Relaxed structures: Ta(110) on TaN-ended Ta2N(−12−11) (ε-Fe2N structure)

The metal film is strained to fit the substrate, and the learned potential PET-MAD placed it. DFT then relaxed the substrate's upper half and the film's two nearest planes, with the rest of the film rigid.

The substrate's slab alone (24 N and 48 Ta atoms), relaxed in r2SCAN+rVV10:
72
Lattice="7.2167 0 0 -2.8489 14.1494 0 0 0 28.4477" pbc="T T F"
N 6.69 0.43 5.5
N 5.266 7.505 5.5
N -0.261 4.167 6.297
Ta -0.525 6.339 6.347
N 1.656 6.509 6.298
N -1.685 11.241 6.297
Ta -1.95 13.413 6.347
N 0.232 13.583 6.298
Ta 2.795 1.505 6.499
Ta 4.869 4.039 6.504
Ta 1.37 8.58 6.499
Ta 3.445 11.113 6.504
Ta -0.062 2.023 6.606
Ta 3.796 6.739 6.606
Ta -1.487 9.098 6.606
Ta 2.372 13.814 6.606
Ta 1.805 4.431 6.736
Ta 0.38 11.505 6.736
N 3.317 3.191 7.623
N 1.892 10.266 7.623
Ta 4.836 1.95 8.574
Ta -0.414 4.303 8.619
Ta 1.492 6.631 8.619
Ta 3.411 9.024 8.574
Ta -1.838 11.378 8.619
Ta 0.067 13.706 8.619
N -0.253 2.177 8.788
N 3.608 6.893 8.788
N -1.678 9.251 8.788
N 2.184 13.968 8.788
Ta 7.17 0.038 8.975
Ta 1.884 2.397 8.974
Ta 3.814 4.754 8.974
Ta 5.746 7.113 8.975
Ta 0.46 9.472 8.974
Ta 2.39 11.829 8.974
N 0.001 5.907 9.959
N -1.424 12.982 9.959
Ta -0.457 2.344 10.932
Ta 1.467 4.707 10.914
Ta 3.403 7.059 10.931
Ta -1.881 9.418 10.932
Ta 0.042 11.781 10.914
Ta 1.978 14.133 10.931
N 1.685 2.59 11.16
N 3.584 4.91 11.16
N 0.261 9.665 11.16
N 2.16 11.985 11.16
Ta 1.853 0.436 11.288
Ta 3.825 2.776 11.315
Ta 5.729 5.171 11.288
Ta 0.428 7.511 11.288
Ta 2.401 9.85 11.315
Ta 4.305 12.246 11.288
N 5.332 1.541 12.314
N 3.908 8.616 12.314
Ta 6.848 0.3 13.18
Ta 1.475 2.693 13.248
Ta 3.443 5.096 13.248
Ta 5.424 7.375 13.18
Ta 0.051 9.767 13.248
Ta 2.018 12.171 13.248
Ta 3.791 0.716 13.467
Ta 5.837 3.216 13.465
Ta 0.529 5.474 13.455
Ta 2.366 7.79 13.467
Ta 4.413 10.291 13.465
Ta -0.896 12.549 13.455
N 1.712 0.566 13.633
N 5.575 5.284 13.633
N 0.287 7.64 13.633
N 4.15 12.359 13.633

The strained film alone (52 Ta atoms), relaxed in r2SCAN+rVV10:
52
Lattice="7.2167 0 0 -2.8489 14.1494 0 0 0 28.4477" pbc="T T F"
Ta 4.92 0.276 16.069
Ta 0.26 1.364 16.069
Ta 2.817 2.452 16.069
Ta 5.373 3.541 16.069
Ta 0.713 4.629 16.069
Ta 3.269 5.718 16.069
Ta 5.826 6.806 16.069
Ta 1.166 7.894 16.069
Ta 3.722 8.983 16.069
Ta -0.938 10.071 16.069
Ta 1.619 11.16 16.069
Ta 4.175 12.248 16.069
Ta -0.485 13.337 16.069
Ta 2.591 0.819 18.282
Ta 5.147 1.907 18.282
Ta 0.487 2.995 18.282
Ta 3.044 4.084 18.282
Ta 5.6 5.172 18.282
Ta 0.94 6.261 18.282
Ta 3.497 7.349 18.282
Ta -1.164 8.437 18.282
Ta 1.393 9.526 18.282
Ta 3.949 10.614 18.282
Ta -0.711 11.703 18.282
Ta 1.846 12.791 18.282
Ta 4.402 13.88 18.282
Ta 4.921 0.273 20.589
Ta 0.261 1.361 20.589
Ta 2.817 2.45 20.589
Ta 5.374 3.538 20.589
Ta 0.714 4.627 20.589
Ta 3.27 5.715 20.589
Ta 5.827 6.804 20.589
Ta 1.167 7.892 20.589
Ta 3.723 8.98 20.589
Ta -0.937 10.069 20.589
Ta 1.619 11.157 20.589
Ta 4.176 12.246 20.589
Ta -0.484 13.334 20.589
Ta 2.591 0.817 22.919
Ta 5.147 1.906 22.919
Ta 0.487 2.994 22.919
Ta 3.044 4.083 22.919
Ta 5.6 5.171 22.919
Ta 0.94 6.259 22.919
Ta 3.497 7.348 22.919
Ta -1.164 8.436 22.919
Ta 1.393 9.525 22.919
Ta 3.949 10.613 22.919
Ta -0.711 11.701 22.919
Ta 1.846 12.79 22.919
Ta 4.402 13.878 22.919
